Relaxed structures: CoPTe

Films of CoPTe with (010) faces were cut to different thicknesses. Each has the bulk's composition, and bare surfaces. Indices refer to the conventional cell of the ordered crystal (Pca21). The in-plane lattice was held at the bulk's, and all atoms relaxed.

The (010) surface of CoPTe (Pca21), 5.8 Å film, relaxed in r2SCAN (VASP):
12
Lattice="5.8411 0 0 0 5.835 0 0 0 17.1967" pbc="T T F"
Te 2.147 0.667 6.412
Te 5.067 2.251 6.412
Co 2.914 3.002 7.447
Co 5.834 5.751 7.447
P 0.762 3.67 7.865
P 3.682 5.083 7.865
P 0.762 0.752 9.332
P 3.682 2.165 9.332
Co 2.914 0.084 9.75
Co 5.834 2.833 9.75
Te 2.147 3.584 10.784
Te 5.067 5.168 10.784

The (010) surface of CoPTe (Pca21), 5.8 Å film, relaxed in PBEsol (VASP):
12
Lattice="5.7814 0 0 0 5.7762 0 0 0 17.1967" pbc="T T F"
Te 2.103 0.716 6.48
Te 4.994 2.172 6.48
Co 2.879 2.961 7.485
Co 5.769 5.703 7.485
P 0.781 3.672 7.855
P 3.671 4.993 7.855
P 0.781 0.783 9.342
P 3.671 2.105 9.342
Co 2.879 0.073 9.712
Co 5.769 2.815 9.712
Te 2.103 3.604 10.717
Te 4.994 5.06 10.717

The (010) surface of CoPTe (Pca21), 11.6 Å film, relaxed in r2SCAN (VASP):
24
Lattice="5.8411 0 0 0 5.835 0 0 0 22.9842" pbc="T T F"
Te 2.099 0.658 6.34
Te 5.02 2.26 6.34
Co 2.874 3.009 7.388
Co 5.795 5.744 7.388
P 0.696 3.646 7.857
P 3.617 5.106 7.857
P 0.808 0.744 9.231
P 3.729 2.174 9.231
Co 2.912 0.124 9.845
Co 5.833 2.794 9.845
Te 2.253 3.615 10.668
Te 5.174 5.137 10.668
Te 2.253 0.698 12.316
Te 5.174 2.22 12.316
Co 2.912 3.041 13.139
Co 5.833 5.711 13.139
P 0.808 3.661 13.753
P 3.729 5.091 13.753
P 0.696 0.729 15.127
P 3.617 2.189 15.127
Co 2.874 0.091 15.596
Co 5.795 2.826 15.596
Te 2.099 3.575 16.644
Te 5.02 5.177 16.644

The (010) surface of CoPTe (Pca21), 11.6 Å film, relaxed in PBEsol (VASP):
24
Lattice="5.7814 0 0 0 5.7762 0 0 0 22.9842" pbc="T T F"
Te 2.006 0.726 6.448
Te 4.897 2.162 6.448
Co 2.796 2.976 7.478
Co 5.687 5.688 7.478
P 0.67 3.639 7.904
P 3.561 5.025 7.904
P 0.867 0.761 9.256
P 3.757 2.127 9.256
Co 2.922 0.126 9.875
Co 0.031 2.762 9.875
Te 2.264 3.586 10.684
Te 5.154 5.078 10.684
Te 2.264 0.698 12.3
Te 5.154 2.19 12.3
Co 2.922 3.014 13.109
Co 0.031 5.65 13.109
P 0.867 3.649 13.729
P 3.757 5.016 13.729
P 0.67 0.751 15.081
P 3.561 2.137 15.081
Co 2.796 0.088 15.507
Co 5.687 2.8 15.507
Te 2.006 3.614 16.536
Te 4.897 5.05 16.536

The (010) surface of CoPTe (Pca21), 17.4 Å film, relaxed in r2SCAN (VASP):
36
Lattice="5.8411 0 0 0 5.835 0 0 0 28.7716" pbc="T T F"
Te 2.085 0.658 6.309
Te 5.005 2.26 6.309
Co 2.859 3.008 7.355
Co 5.78 5.745 7.355
P 0.682 3.646 7.824
P 3.602 5.106 7.824
P 0.792 0.744 9.196
P 3.713 2.174 9.196
Co 2.898 0.123 9.813
Co 5.818 2.795 9.813
Te 2.238 3.614 10.635
Te 5.159 5.138 10.635
Te 2.238 0.697 12.273
Te 5.159 2.221 12.273
Co 2.905 3.035 13.089
Co 5.825 5.718 13.089
P 0.769 3.661 13.709
P 3.689 5.092 13.709
P 0.769 0.743 15.063
P 3.689 2.174 15.063
Co 2.905 0.117 15.683
Co 5.825 2.8 15.683
Te 2.238 3.614 16.498
Te 5.159 5.138 16.498
Te 2.238 0.697 18.137
Te 5.159 2.221 18.137
Co 2.898 3.04 18.958
Co 5.818 5.712 18.958
P 0.792 3.661 19.575
P 3.713 5.092 19.575
P 0.682 0.729 20.948
P 3.602 2.189 20.948
Co 2.859 0.09 21.417
Co 5.78 2.827 21.417
Te 2.085 3.575 22.463
Te 5.005 5.177 22.463

The (010) surface of CoPTe (Pca21), 17.4 Å film, relaxed in PBEsol (VASP):
36
Lattice="5.7814 0 0 0 5.7762 0 0 0 28.7716" pbc="T T F"
Te 1.983 0.72 6.446
Te 4.874 2.168 6.446
Co 2.77 2.976 7.475
Co 5.661 5.689 7.475
P 0.644 3.637 7.908
P 3.535 5.027 7.908
P 0.829 0.759 9.254
P 3.72 2.13 9.254
Co 2.889 0.125 9.878
Co 5.78 2.764 9.878
Te 2.231 3.586 10.691
Te 5.122 5.079 10.691
Te 2.233 0.698 12.291
Te 5.123 2.19 12.291
Co 2.9 3.008 13.104
Co 0.009 5.656 13.104
P 0.807 3.643 13.725
P 3.698 5.021 13.725
P 0.807 0.755 15.046
P 3.698 2.133 15.046
Co 2.9 0.12 15.667
Co 0.009 2.768 15.667
Te 2.233 3.587 16.48
Te 5.123 5.078 16.48
Te 2.231 0.698 18.081
Te 5.122 2.19 18.081
Co 2.889 3.013 18.894
Co 5.78 5.652 18.894
P 0.829 3.647 19.518
P 3.72 5.018 19.518
P 0.644 0.749 20.864
P 3.535 2.139 20.864
Co 2.77 0.088 21.297
Co 5.661 2.8 21.297
Te 1.983 3.608 22.326
Te 4.874 5.056 22.326
